Relaxed crystal structures

EuPaO4 (I41/amd), relaxed in r2SCAN:
{"group": "I4_1/amd", "origin": 2, "cell": {"a": 5.426, "c": 10.77}, "sites": [["Eu", "4a", 0, 0.75, 0.125], ["Pa", "4b", 0, 0.25, 0.375], ["O", "16f", 0.2652, 0, 0]]}

RbTcO4 (I41/a), relaxed in r2SCAN:
{"group": "I4_1/a", "origin": 2, "cell": {"a": 5.843, "c": 13.136}, "sites": [["Tc", "4a", 0, 0.25, 0.125], ["Rb", "4b", 0, 0.25, 0.625], ["O", "16f", 0.1111, 0.0364, 0.1996]]}

CsMnO4 (I41/amd), relaxed in r2SCAN:
{"group": "I4_1/amd", "origin": 2, "cell": {"a": 5.571, "c": 14.793}, "sites": [["Cs", "4a", 0, 0.75, 0.125], ["Mn", "4b", 0, 0.25, 0.375], ["O", "16h", 0, 0.0152, 0.3132]]}
